Relaxed structures: amorphous Al0.7Zn0.3O0.98N0.25 on GaN

The learned potential PET-MAD made the insulator by melting and quenching. DFT then relaxed each cell, the stacks only partly.

A periodic stack with two interfaces, and hydrogen caps where the channel is cut (Al44Ga120H18N138O67Zn19), relaxed in r2SCAN:
406
Lattice="9.5674 5.5237 0 -9.5674 5.5237 0 0 0 47.5291" pbc="T T T"
Ga -4.755 2.755 0.047
Ga 1.582 2.811 0.02
Ga -6.333 5.506 0.035
Ga -3.176 5.547 0.003
Ga 1.625 8.298 0.047
Ga -1.562 2.749 0.094
Ga -9.52 5.537 0.053
Ga 6.433 5.505 0.072
N 3.227 1.867 0.522
N -1.545 4.632 0.556
N 1.645 4.634 0.649
N 4.814 4.596 0.616
N -3.147 7.377 0.634
N 0.036 7.358 0.61
N 3.199 7.368 0.646
N -3.164 1.828 0.698
N 0.039 1.848 0.711
N -7.928 4.599 0.675
N -4.74 4.61 0.678
N -1.545 10.096 0.657
Ga 0.006 1.841 2.628
Ga 3.197 1.851 2.555
Ga -7.968 4.6 2.616
Ga -4.777 4.603 2.611
Ga -1.585 4.615 2.566
Ga 1.601 4.614 2.584
Ga 4.781 4.601 2.575
Ga -3.184 7.373 2.581
Ga 0.001 7.363 2.575
Ga 3.188 7.361 2.594
Ga 6.378 7.362 2.624
Ga -1.588 10.118 2.597
N 0 0 3.237
N -4.784 2.762 3.237
N -1.595 2.762 3.237
N 1.595 2.762 3.237
N 4.784 2.762 3.237
N -6.378 5.524 3.237
N -3.189 5.524 3.237
N 0 5.524 3.237
N 3.189 5.524 3.237
N 6.378 5.524 3.237
N -1.595 8.286 3.237
N 1.595 8.286 3.237
Ga 0 0 5.194
Ga -4.784 2.762 5.194
Ga -1.595 2.762 5.194
Ga 1.595 2.762 5.194
Ga 4.784 2.762 5.194
Ga -6.378 5.524 5.194
Ga -3.189 5.524 5.194
Ga 0 5.524 5.194
Ga 3.189 5.524 5.194
Ga 6.378 5.524 5.194
Ga -1.595 8.286 5.194
Ga 1.595 8.286 5.194
N -3.189 1.841 5.834
N 0 1.841 5.834
N 3.189 1.841 5.834
N -7.973 4.603 5.834
N -4.784 4.603 5.834
N -1.595 4.603 5.834
N 1.595 4.603 5.834
N 4.784 4.603 5.834
N 7.973 4.603 5.834
N -3.189 7.365 5.834
N 0 7.365 5.834
N 3.189 7.365 5.834
Ga -3.189 1.841 7.791
Ga 0 1.841 7.791
Ga 3.189 1.841 7.791
Ga -7.973 4.603 7.791
Ga -4.784 4.603 7.791
Ga -1.595 4.603 7.791
Ga 1.595 4.603 7.791
Ga 4.784 4.603 7.791
Ga 7.973 4.603 7.791
Ga -3.189 7.365 7.791
Ga 0 7.365 7.791
Ga 3.189 7.365 7.791
N 0 0 8.432
N -4.784 2.762 8.432
N -1.595 2.762 8.432
N 1.595 2.762 8.432
N 4.784 2.762 8.432
N -6.378 5.524 8.432
N -3.189 5.524 8.432
N 0 5.524 8.432
N 3.189 5.524 8.432
N 6.378 5.524 8.432
N -1.595 8.286 8.432
N 1.595 8.286 8.432
Ga 0 0 10.389
Ga -4.784 2.762 10.389
Ga -1.595 2.762 10.389
Ga 1.595 2.762 10.389
Ga 4.784 2.762 10.389
Ga -6.378 5.524 10.389
Ga -3.189 5.524 10.389
Ga 0 5.524 10.389
Ga 3.189 5.524 10.389
Ga 6.378 5.524 10.389
Ga -1.595 8.286 10.389
Ga 1.595 8.286 10.389
N -3.189 1.841 11.029
N 0 1.841 11.029
N 3.189 1.841 11.029
N -7.973 4.603 11.029
N -4.784 4.603 11.029
N -1.595 4.603 11.029
N 1.595 4.603 11.029
N 4.784 4.603 11.029
N 7.973 4.603 11.029
N -3.189 7.365 11.029
N 0 7.365 11.029
N 3.189 7.365 11.029
H -3.189 1.841 12.049
H 0 1.841 12.049
H 3.189 1.841 12.049
H -7.973 4.603 12.049
H -1.595 4.603 12.049
H 4.784 4.603 12.049
H -3.189 7.365 12.049
H 0 7.365 12.049
H 3.189 7.365 12.049
H -3.189 1.841 16.009
H 0 1.841 16.009
H 3.189 1.841 16.009
H -7.973 4.603 16.009
H -1.595 4.603 16.009
H 4.784 4.603 16.009
H -3.189 7.365 16.009
H 0 7.365 16.009
H 3.189 7.365 16.009
N -3.189 1.841 17.029
N 0 1.841 17.029
N 3.189 1.841 17.029
N -7.973 4.603 17.029
N -4.784 4.603 17.029
N -1.595 4.603 17.029
N 1.595 4.603 17.029
N 4.784 4.603 17.029
N 7.973 4.603 17.029
N -3.189 7.365 17.029
N 0 7.365 17.029
N 3.189 7.365 17.029
Ga 0 0 17.669
Ga -4.784 2.762 17.669
Ga -1.595 2.762 17.669
Ga 1.595 2.762 17.669
Ga 4.784 2.762 17.669
Ga -6.378 5.524 17.669
Ga -3.189 5.524 17.669
Ga 0 5.524 17.669
Ga 3.189 5.524 17.669
Ga 6.378 5.524 17.669
Ga -1.595 8.286 17.669
Ga 1.595 8.286 17.669
N 0 0 19.626
N -4.784 2.762 19.626
N -1.595 2.762 19.626
N 1.595 2.762 19.626
N 4.784 2.762 19.626
N -6.378 5.524 19.626
N -3.189 5.524 19.626
N 0 5.524 19.626
N 3.189 5.524 19.626
N 6.378 5.524 19.626
N -1.595 8.286 19.626
N 1.595 8.286 19.626
Ga -3.189 1.841 20.266
Ga 0 1.841 20.266
Ga 3.189 1.841 20.266
Ga -7.973 4.603 20.266
Ga -4.784 4.603 20.266
Ga -1.595 4.603 20.266
Ga 1.595 4.603 20.266
Ga 4.784 4.603 20.266
Ga 7.973 4.603 20.266
Ga -3.189 7.365 20.266
Ga 0 7.365 20.266
Ga 3.189 7.365 20.266
N -3.189 1.841 22.223
N 0 1.841 22.223
N 3.189 1.841 22.223
N -7.973 4.603 22.223
N -4.784 4.603 22.223
N -1.595 4.603 22.223
N 1.595 4.603 22.223
N 4.784 4.603 22.223
N 7.973 4.603 22.223
N -3.189 7.365 22.223
N 0 7.365 22.223
N 3.189 7.365 22.223
Ga 0 0 22.863
Ga -4.784 2.762 22.863
Ga -1.595 2.762 22.863
Ga 1.595 2.762 22.863
Ga 4.784 2.762 22.863
Ga -6.378 5.524 22.863
Ga -3.189 5.524 22.863
Ga 0 5.524 22.863
Ga 3.189 5.524 22.863
Ga 6.378 5.524 22.863
Ga -1.595 8.286 22.863
Ga 1.595 8.286 22.863
N 0 0 24.82
N -4.784 2.762 24.82
N -1.595 2.762 24.82
N 1.595 2.762 24.82
N 4.784 2.762 24.82
N -6.378 5.524 24.82
N -3.189 5.524 24.82
N 0 5.524 24.82
N 3.189 5.524 24.82
N 6.378 5.524 24.82
N -1.595 8.286 24.82
N 1.595 8.286 24.82
Ga 3.187 1.843 25.434
Ga -4.779 4.601 25.448
Ga 3.183 7.366 25.445
Ga -3.182 1.843 25.509
Ga -0.014 1.834 25.476
Ga -1.603 4.602 25.498
Ga 1.587 4.616 25.492
Ga 4.78 4.61 25.461
Ga 7.97 4.601 25.482
Ga -3.19 7.362 25.466
Ga -0.009 7.364 25.472
Ga 1.584 10.124 25.471
N -0.045 1.816 27.417
N 3.16 1.841 27.371
N -4.806 4.583 27.379
N -1.657 4.605 27.446
N 4.746 4.614 27.412
N 7.934 4.601 27.434
N -3.245 7.363 27.412
N -0.06 7.365 27.392
N 3.155 7.358 27.358
N 1.564 10.127 27.429
N 1.554 4.625 27.481
N 6.367 7.358 27.505
Ga -6.386 5.513 27.945
Ga 1.538 2.75 27.985
Ga 4.74 2.769 27.984
Ga 4.729 8.264 28.024
Ga -3.254 5.531 28.088
Ga -0.083 5.536 28.11
Ga 6.34 5.507 28.076
Ga 9.533 5.514 28.094
Ga 3.163 5.567 28.072
Ga 1.558 8.25 28.051
Ga -1.661 8.263 28.095
Ga -1.588 2.777 28.198
O 1.684 2.504 29.796
O 4.424 8.422 29.834
O 4.464 2.898 29.876
O -6.306 5.623 29.855
O -3.627 5.614 29.913
O -0.308 5.75 29.936
O 3.543 5.8 29.901
N 1.516 8.115 29.923
O -1.286 2.913 29.971
O 6.31 5.105 29.971
N -1.697 8.26 30.007
O -0.142 10.768 29.969
Al -6.45 7.32 30.482
Al -0.107 7.422 30.501
Al 4.66 4.608 30.607
Al -1.658 10.014 30.572
Zn 1.659 9.982 30.58
Al -4.855 4.43 30.723
Al 3.079 7.524 30.811
Zn -3.107 7.288 31.031
Zn 0.436 3.059 31.093
Zn -1.655 4.51 31.094
O -6.305 3.861 31.796
O -3.47 4.028 31.815
O 2.868 1.715 32.156
O -0.094 7.578 32.239
O 4.301 4.15 32.25
O 2.573 6.695 32.312
O 5.508 6.683 32.413
O -1.688 10.06 32.365
N -0.151 4.239 32.459
Zn 0.956 5.747 32.486
N -3.87 7.209 32.841
Al -3.406 2.724 33.004
Al 4.053 2.572 33.069
Al 6.837 5.772 33.209
Zn 3.944 5.792 33.339
Al -0.491 8.893 33.299
Zn -6.999 4.225 33.568
Zn -3.868 5.453 33.567
N -1.968 1.781 33.914
O 0.683 10.018 33.893
Zn -0.332 3.323 34.165
Zn -3.105 8.365 34.171
O 6.056 4.746 34.404
N -3.886 3.745 34.455
O -5.937 5.537 34.611
O -1.291 8.127 34.648
O 0.942 1.834 34.683
Zn -0.442 0.564 34.776
O 3.575 2.731 34.836
O 3.467 5.571 35.163
Al -7.066 6.828 35.214
Al -2.61 2.769 35.456
O 2.964 8.653 35.543
Al -5.143 4.245 35.705
Zn 2.304 6.848 35.869
N -1.256 3.95 35.95
Al 3.447 4.067 36.089
Al 6.064 5.394 36.078
O 7.846 5.481 36.203
O 0.494 6.346 36.278
O 5.792 7.145 36.341
Al -0.843 7.532 36.255
Zn 1.628 9.467 36.608
O -7.273 5.976 36.734
O 1.895 4.017 36.907
O 5.077 4.145 36.91
Al 0.236 4.613 36.891
O -2.33 6.854 36.936
O -0.167 8.979 36.991
Al -2.381 5.037 37.152
N -4.124 4.297 37.309
Al -0.997 10.398 37.647
Al -4.189 2.496 37.885
Zn -3.412 8.242 38.218
O 0.011 0.606 38.401
O -0.941 4.897 38.353
Al -7.768 5.836 38.367
O 3.805 7.47 38.605
O 1.926 9.63 38.564
O -2.104 9.777 38.82
O -2.855 2.106 38.872
O 2.001 1.626 39.53
N -4.443 7.208 39.498
Zn -4.473 5.102 39.705
Al 2.725 8.529 39.659
Al 0.209 1.543 39.94
Zn 3.699 6.008 39.924
Al 3.524 2.406 40.051
Al -1.198 4.632 40.09
O 3.438 4.187 40.402
Al 7.952 4.646 40.483
Al -2.79 2.377 40.552
O 2.092 7.077 40.642
N -0.551 2.976 40.742
N -6.004 4.149 40.772
N -2.911 4.344 40.775
O -0.013 0.028 40.931
O -0.493 6.006 41.106
O 7.051 6.02 41.057
O -1.843 8.627 41.209
O 5.027 7.277 41.311
Zn -3.803 7.462 41.351
O -5.94 7.419 41.779
Al 1.116 6.345 41.913
Al -1.312 7.288 42.118
Zn -6.197 5.536 42.155
Al 4.123 8.579 42.16
Zn 3.253 3.755 42.306
Al 5.895 6.071 42.356
Al -0.269 3.47 42.502
Al -2.99 4.855 42.599
Al 0.122 0.178 42.674
O 1.197 4.761 42.902
N -2.86 6.781 43
O 5.06 4.738 43.122
O 0.195 7.387 43.127
N -4.705 4.437 43.225
O 0.129 1.898 43.348
O -7.899 5.099 43.298
O 3.11 7.557 43.256
O -1.545 4.22 43.364
O 8.369 4.835 43.382
O 6.513 7.202 43.465
O 2.97 3.405 44.18
Al 4.405 4.259 44.668
Al 1.698 4.537 44.734
Al -3.066 7.286 44.76
Al 3.39 7.338 44.914
Al 0.125 7.401 44.869
Al -4.741 4.527 44.987
Al -7.889 4.703 44.965
Al -1.46 10.138 45.03
Al -0.055 1.869 45.087
Al 6.44 7.312 45.111
N 3.272 5.581 45.542
N -1.463 8.237 45.504
O 0.45 5.792 45.581
O 1.628 8.373 45.556
O -4.278 8.468 45.576
N -4.678 2.721 45.684
O -6.329 5.117 45.727
O 6.653 5.546 45.728
N -9.421 5.563 45.689
O -3.542 5.743 45.698
O -1.61 2.398 45.805
O 0.999 3.124 45.795
Ga 0.089 5.526 47.428
Ga 3.233 5.536 47.445
Ga -4.695 8.299 47.434
Ga -1.553 8.266 47.452

A periodic stack with two interfaces, and hydrogen caps where the channel is cut (Al44Ga120H18N138O67Zn19), relaxed in r2SCAN:
406
Lattice="9.5674 5.5237 0 -9.5674 5.5237 0 0 0 47.5486" pbc="T T T"
Ga 1.605 2.778 0.05
Ga -3.185 5.522 0.044
Ga 6.364 5.592 0.017
Ga -1.572 8.357 -0.002
Ga 4.809 2.78 0.085
Ga -6.414 5.515 0.214
Ga 3.184 5.521 0.227
Ga 4.79 8.274 0.231
N -1.564 4.63 0.547
N -3.128 1.892 0.617
N -0.033 1.928 0.555
N 7.985 4.699 0.614
N -0.022 7.35 0.598
N -3.168 7.377 0.622
N 1.531 10.127 0.647
N 3.212 1.856 0.695
N -4.791 4.615 0.726
N 1.568 4.607 0.662
N 4.812 4.619 0.727
N 3.149 7.381 0.705
Ga -0.021 1.851 2.52
Ga -1.576 4.593 2.518
Ga -3.154 1.846 2.573
Ga 3.19 1.852 2.634
Ga 1.573 4.601 2.604
Ga 4.798 4.606 2.643
Ga 7.982 4.624 2.561
Ga -3.18 7.366 2.589
Ga -0.006 7.352 2.555
Ga 3.172 7.375 2.64
Ga 1.565 10.12 2.588
Ga -4.779 4.611 2.653
N 0 0 3.237
N -4.784 2.762 3.237
N -1.595 2.762 3.237
N 1.595 2.762 3.237
N 4.784 2.762 3.237
N -6.378 5.524 3.237
N -3.189 5.524 3.237
N 0 5.524 3.237
N 3.189 5.524 3.237
N 6.378 5.524 3.237
N -1.595 8.286 3.237
N 1.595 8.286 3.237
Ga 0 0 5.194
Ga -4.784 2.762 5.194
Ga -1.595 2.762 5.194
Ga 1.595 2.762 5.194
Ga 4.784 2.762 5.194
Ga -6.378 5.524 5.194
Ga -3.189 5.524 5.194
Ga 0 5.524 5.194
Ga 3.189 5.524 5.194
Ga 6.378 5.524 5.194
Ga -1.595 8.286 5.194
Ga 1.595 8.286 5.194
N -3.189 1.841 5.835
N 0 1.841 5.835
N 3.189 1.841 5.835
N -7.973 4.603 5.835
N -4.784 4.603 5.835
N -1.595 4.603 5.835
N 1.595 4.603 5.835
N 4.784 4.603 5.835
N 7.973 4.603 5.835
N -3.189 7.365 5.835
N 0 7.365 5.835
N 3.189 7.365 5.835
Ga -3.189 1.841 7.792
Ga 0 1.841 7.792
Ga 3.189 1.841 7.792
Ga -7.973 4.603 7.792
Ga -4.784 4.603 7.792
Ga -1.595 4.603 7.792
Ga 1.595 4.603 7.792
Ga 4.784 4.603 7.792
Ga 7.973 4.603 7.792
Ga -3.189 7.365 7.792
Ga 0 7.365 7.792
Ga 3.189 7.365 7.792
N 0 0 8.432
N -4.784 2.762 8.432
N -1.595 2.762 8.432
N 1.595 2.762 8.432
N 4.784 2.762 8.432
N -6.378 5.524 8.432
N -3.189 5.524 8.432
N 0 5.524 8.432
N 3.189 5.524 8.432
N 6.378 5.524 8.432
N -1.595 8.286 8.432
N 1.595 8.286 8.432
Ga 0 0 10.389
Ga -4.784 2.762 10.389
Ga -1.595 2.762 10.389
Ga 1.595 2.762 10.389
Ga 4.784 2.762 10.389
Ga -6.378 5.524 10.389
Ga -3.189 5.524 10.389
Ga 0 5.524 10.389
Ga 3.189 5.524 10.389
Ga 6.378 5.524 10.389
Ga -1.595 8.286 10.389
Ga 1.595 8.286 10.389
N -3.189 1.841 11.029
N 0 1.841 11.029
N 3.189 1.841 11.029
N -7.973 4.603 11.029
N -4.784 4.603 11.029
N -1.595 4.603 11.029
N 1.595 4.603 11.029
N 4.784 4.603 11.029
N 7.973 4.603 11.029
N -3.189 7.365 11.029
N 0 7.365 11.029
N 3.189 7.365 11.029
H -3.189 1.841 12.049
H 0 1.841 12.049
H 3.189 1.841 12.049
H -7.973 4.603 12.049
H -1.595 4.603 12.049
H 4.784 4.603 12.049
H -3.189 7.365 12.049
H 0 7.365 12.049
H 3.189 7.365 12.049
H -3.189 1.841 16.009
H 0 1.841 16.009
H 3.189 1.841 16.009
H -7.973 4.603 16.009
H -1.595 4.603 16.009
H 4.784 4.603 16.009
H -3.189 7.365 16.009
H 0 7.365 16.009
H 3.189 7.365 16.009
N -3.189 1.841 17.029
N 0 1.841 17.029
N 3.189 1.841 17.029
N -7.973 4.603 17.029
N -4.784 4.603 17.029
N -1.595 4.603 17.029
N 1.595 4.603 17.029
N 4.784 4.603 17.029
N 7.973 4.603 17.029
N -3.189 7.365 17.029
N 0 7.365 17.029
N 3.189 7.365 17.029
Ga 0 0 17.669
Ga -4.784 2.762 17.669
Ga -1.595 2.762 17.669
Ga 1.595 2.762 17.669
Ga 4.784 2.762 17.669
Ga -6.378 5.524 17.669
Ga -3.189 5.524 17.669
Ga 0 5.524 17.669
Ga 3.189 5.524 17.669
Ga 6.378 5.524 17.669
Ga -1.595 8.286 17.669
Ga 1.595 8.286 17.669
N 0 0 19.626
N -4.784 2.762 19.626
N -1.595 2.762 19.626
N 1.595 2.762 19.626
N 4.784 2.762 19.626
N -6.378 5.524 19.626
N -3.189 5.524 19.626
N 0 5.524 19.626
N 3.189 5.524 19.626
N 6.378 5.524 19.626
N -1.595 8.286 19.626
N 1.595 8.286 19.626
Ga -3.189 1.841 20.266
Ga 0 1.841 20.266
Ga 3.189 1.841 20.266
Ga -7.973 4.603 20.266
Ga -4.784 4.603 20.266
Ga -1.595 4.603 20.266
Ga 1.595 4.603 20.266
Ga 4.784 4.603 20.266
Ga 7.973 4.603 20.266
Ga -3.189 7.365 20.266
Ga 0 7.365 20.266
Ga 3.189 7.365 20.266
N -3.189 1.841 22.223
N 0 1.841 22.223
N 3.189 1.841 22.223
N -7.973 4.603 22.223
N -4.784 4.603 22.223
N -1.595 4.603 22.223
N 1.595 4.603 22.223
N 4.784 4.603 22.223
N 7.973 4.603 22.223
N -3.189 7.365 22.223
N 0 7.365 22.223
N 3.189 7.365 22.223
Ga 0 0 22.863
Ga -4.784 2.762 22.863
Ga -1.595 2.762 22.863
Ga 1.595 2.762 22.863
Ga 4.784 2.762 22.863
Ga -6.378 5.524 22.863
Ga -3.189 5.524 22.863
Ga 0 5.524 22.863
Ga 3.189 5.524 22.863
Ga 6.378 5.524 22.863
Ga -1.595 8.286 22.863
Ga 1.595 8.286 22.863
N 0 0 24.82
N -4.784 2.762 24.82
N -1.595 2.762 24.82
N 1.595 2.762 24.82
N 4.784 2.762 24.82
N -6.378 5.524 24.82
N -3.189 5.524 24.82
N 0 5.524 24.82
N 3.189 5.524 24.82
N 6.378 5.524 24.82
N -1.595 8.286 24.82
N 1.595 8.286 24.82
Ga 1.59 4.614 25.433
Ga 3.192 7.365 25.448
Ga -3.176 1.837 25.484
Ga -0.006 1.845 25.452
Ga -7.969 4.605 25.458
Ga -4.785 4.598 25.474
Ga -1.606 4.593 25.465
Ga 4.795 4.598 25.474
Ga -6.368 7.358 25.455
Ga -3.188 7.358 25.463
Ga -0.01 7.369 25.463
Ga -1.598 10.124 25.483
N -3.142 1.813 27.427
N 0.031 1.838 27.39
N -4.814 4.553 27.428
N -1.625 4.569 27.398
N 1.575 4.628 27.374
N 4.805 4.568 27.444
N -6.353 7.326 27.415
N -3.202 7.325 27.389
N 3.194 7.334 27.391
N -0.03 7.368 27.413
N -1.578 10.115 27.446
N 1.604 10.108 27.419
Ga 1.632 2.763 27.944
Ga -9.538 5.528 27.999
Ga -0.049 5.526 27.979
Ga 3.184 5.499 27.985
Ga 1.601 8.245 28.011
Ga 4.8 8.23 28.039
Ga -1.556 2.751 28.139
Ga -6.383 5.48 28.074
Ga -3.224 5.475 28.094
Ga 6.405 5.508 28.135
Ga -4.763 8.236 28.051
Ga -1.648 8.262 28.112
O 1.724 3.108 29.749
O 1.552 8.301 29.837
O 0.094 0.118 29.911
O -0.329 5.417 29.855
O 3.348 5.463 29.872
O 4.874 7.935 29.852
N -3.34 5.479 29.993
O -6.41 5.606 29.989
O -4.749 8.102 29.979
N -1.851 8.154 30.02
N -1.321 2.683 30.066
N 6.457 5.475 30.1
Al 0.174 3.788 30.528
Al -1.462 0.894 30.64
Al -1.771 6.342 30.554
Al 4.847 6.326 30.606
Zn -0.18 8.785 30.642
Zn -3.145 3.544 30.725
Al -4.849 6.368 30.683
Al 6.191 3.697 30.884
Al 2.907 3.97 30.904
Al -7.973 5.497 30.994
Zn 2.449 7.283 31.116
O 4.421 4.157 31.899
N 1.313 4.135 31.952
O 0.801 9.746 31.984
O 4.013 6.694 32.131
O -7.406 6.562 32.23
O -1.632 6.237 32.276
O 8.334 6.164 32.346
O -4.593 6.444 32.447
O -2.648 9.275 32.499
N -3.345 3.304 32.638
O 1.257 7.093 32.662
Zn -3.119 5.121 33.043
Zn 1.305 2.501 33.08
Al 1.356 5.429 33.251
Al -1.317 10.14 33.317
Zn 4.538 8.275 33.418
Al 1.215 8.723 33.402
Zn -2.351 1.892 33.524
Al 4.36 5.225 33.473
Zn -6.19 5.665 33.516
Zn -3.773 8.067 33.683
O 2.866 9.27 33.737
Al -1.056 6.854 33.817
O 2.756 5.073 34.192
O 5.494 6.403 34.22
N -0.485 8.655 34.182
O -0.074 5.399 34.308
O 4.993 4 34.762
O 7.93 5.555 34.811
N -2.589 6.99 34.897
N 1.166 2.464 34.959
O -5.612 6.434 35.224
O -1.466 2.991 35.262
Zn 3.039 3.235 35.324
Al 0.057 3.925 35.335
O -3.91 4.283 35.576
Al 6.277 5.39 35.616
Zn -0.298 1.26 35.714
Al -3.921 6.002 35.76
Al -1.599 8.385 35.847
Al -2.927 3.064 36.282
Zn -6.929 5.871 36.519
O 0.864 4.65 36.736
O 6.353 6.847 36.674
O -0.176 7.677 36.679
O 6.889 4.01 36.787
O 2.899 2.39 37.247
O -3.859 6.559 37.437
Al 0.277 6.117 37.505
O -0.517 1.158 37.684
N -7.704 4.75 37.803
Al 0.835 8.706 37.791
O -2.407 3.299 37.936
Zn 1.37 3.224 38.062
O -1.196 5.517 38.14
Al -5.217 7.497 38.149
Al -2.235 1.544 38.287
O 1.401 7.109 38.47
Al -9.179 5.55 38.743
O -0.458 9.485 38.7
Al 6.583 4.005 38.756
Al -2.627 6.274 38.75
O -2.233 7.903 39.139
N 4.897 3.28 39.297
Al -1.414 3.96 39.304
N 6.532 5.807 39.344
Zn -6.242 4.552 39.426
O -5.45 6.279 39.408
O 0.388 3.765 39.526
O 3.753 8.239 39.555
Zn 4.894 6.69 39.928
Al 2.267 7.408 40.042
O -1.689 2.347 40.129
Zn 3.507 4.326 40.064
O -2.559 5.13 40.169
Al -0.87 8.392 40.303
N 0.333 0.482 40.514
Al -5.035 7.473 40.648
O 1.009 8.548 40.639
N 3.103 5.955 40.826
Al 7.905 6.137 40.76
O -1.737 9.784 40.957
Zn 0.269 2.416 41.059
O 3.032 2.638 41.202
O -1.211 7.165 41.475
Al 1.109 10.133 41.548
O -6.695 4.809 41.585
Al -2.381 5.989 41.755
O -4.199 6.491 41.896
Al -5.524 5.504 42.649
Al 2.818 5.72 42.623
O 7.763 6.256 42.578
Al -1.668 10.002 42.679
Al 2.302 2.662 42.771
N 0.514 2.931 43.012
O 0.093 9.742 42.991
O -1.776 5.038 43.193
O 1.098 5.798 43.201
O 6.547 3.782 43.437
O 3.199 4.047 43.467
O -6.667 6.654 43.569
O -4.541 4.432 43.692
Al -0.051 4.558 43.805
N 3.364 6.936 43.81
Zn -0.804 1.694 44.069
Al -2.741 4.32 44.466
Al 1.702 6.637 44.715
Zn 0.149 9.491 44.914
Al 6.375 3.89 45.093
Al -7.604 6.474 45.087
Al 4.53 6.635 45.091
Al 3.357 3.804 45.178
N -1.628 3.112 45.261
Al -5.105 4.372 45.344
N 0.291 0.332 45.485
O 0.397 5.463 45.517
O 5.962 5.612 45.674
O 1.373 8.117 45.676
O 2.143 2.642 45.771
O 4.885 3.102 45.762
O -3.564 5.205 45.809
O -1.694 8.779 45.77
O -6.414 5.369 45.881
O 3.243 5.441 45.916
O 4.641 8.239 45.922
Ga -1.591 2.855 47.152
Ga -0.003 0.112 47.356
Ga 0.024 5.524 47.361
Ga 1.56 8.292 47.519
